Relaxed structures: C2/c LaNbO4(010) on I41/amd HfSiO4(110)

2 cells of LaNbO4(010) on 2 of HfSiO4(110), with [101] along [1-1-1]; the film is strained by −0.5% and −3.4% in the plane and +1.7% along its normal. The learned potential PET-MAD placed the film on the substrate, for up to three pairs of terminations. DFT then relaxed up to 6 Å on each side of the interface, with the rest of the substrate held and the rest of the film rigid, and the same atoms of each slab alone.

The strained slab of C2/c LaNbO4(010) alone (16 La, 16 Nb and 64 O atoms), relaxed in r2SCAN+rVV10:
96
Lattice="5.5123 0 0 0.9373 10.0304 0 0 0 35.84" pbc="T T F"
O 1.187 1.125 6.821
O 3.632 4.16 6.821
O 1.657 6.141 6.821
O 4.102 9.176 6.821
La 5.165 2.641 7.689
La 5.634 7.657 7.689
Nb 2.175 0.134 7.989
Nb 2.643 5.15 7.99
O 3.534 1.297 8.766
O 1.282 3.987 8.764
O 4.003 6.312 8.766
O 1.752 9.002 8.764
O 0.999 1.551 9.567
O 3.819 3.734 9.566
O 1.468 6.566 9.567
O 4.288 8.749 9.566
Nb 2.409 2.642 10.31
Nb 2.878 7.657 10.31
La 4.931 0.135 10.705
La 5.399 5.15 10.704
O 3.114 1.442 11.534
O 1.705 3.844 11.532
O 3.583 6.457 11.534
O 2.173 8.859 11.532
O 0.36 1.448 12.623
O 4.462 3.841 12.626
O 0.828 6.463 12.623
O 4.93 8.856 12.626
La 2.172 0.133 13.477
La 2.641 5.148 13.477
Nb 5.165 2.642 13.843
Nb 5.633 7.657 13.843
O 3.775 1.587 14.638
O 1.042 3.699 14.639
O 4.243 6.602 14.638
O 1.51 8.714 14.639
O 0.811 1.189 15.372
O 4.007 4.097 15.371
O 1.28 6.204 15.372
O 4.476 9.113 15.371
Nb 4.931 0.135 16.167
Nb 5.399 5.15 16.167
La 2.409 2.643 16.533
La 2.878 7.658 16.533
O 4.227 1.334 17.385
O 0.593 3.953 17.385
O 4.696 6.349 17.385
O 1.061 8.969 17.385
O 1.471 1.333 18.454
O 3.35 3.956 18.452
O 1.94 6.348 18.454
O 3.819 8.971 18.452
La 5.163 2.64 19.306
La 5.631 7.656 19.306
Nb 2.174 0.135 19.671
Nb 2.643 5.15 19.671
O 3.563 1.191 20.467
O 1.253 4.094 20.467
O 4.032 6.207 20.467
O 1.722 9.109 20.467
O 1.017 1.59 21.2
O 3.801 3.696 21.2
O 1.485 6.605 21.2
O 4.27 8.712 21.2
Nb 2.409 2.642 21.995
Nb 2.878 7.657 21.995
La 4.931 0.136 22.361
La 5.399 5.151 22.361
O 3.114 1.446 23.213
O 1.705 3.841 23.213
O 3.583 6.461 23.213
O 2.174 8.857 23.213
O 0.353 1.436 24.292
O 4.465 3.851 24.293
O 0.822 6.451 24.292
O 4.933 8.866 24.293
La 2.173 0.134 25.118
La 2.641 5.15 25.118
Nb 5.164 2.643 25.509
Nb 5.632 7.658 25.509
O 3.745 1.567 26.253
O 1.07 3.717 26.254
O 4.214 6.582 26.253
O 1.539 8.732 26.254
O 0.773 1.28 27.056
O 4.049 4.004 27.055
O 1.241 6.296 27.056
O 4.518 9.019 27.055
Nb 4.931 0.135 27.84
Nb 5.4 5.15 27.84
La 2.408 2.642 28.12
La 2.877 7.658 28.12
O 3.944 1.135 29.003
O 0.878 4.155 29.004
O 4.412 6.15 29.003
O 1.347 9.17 29.004
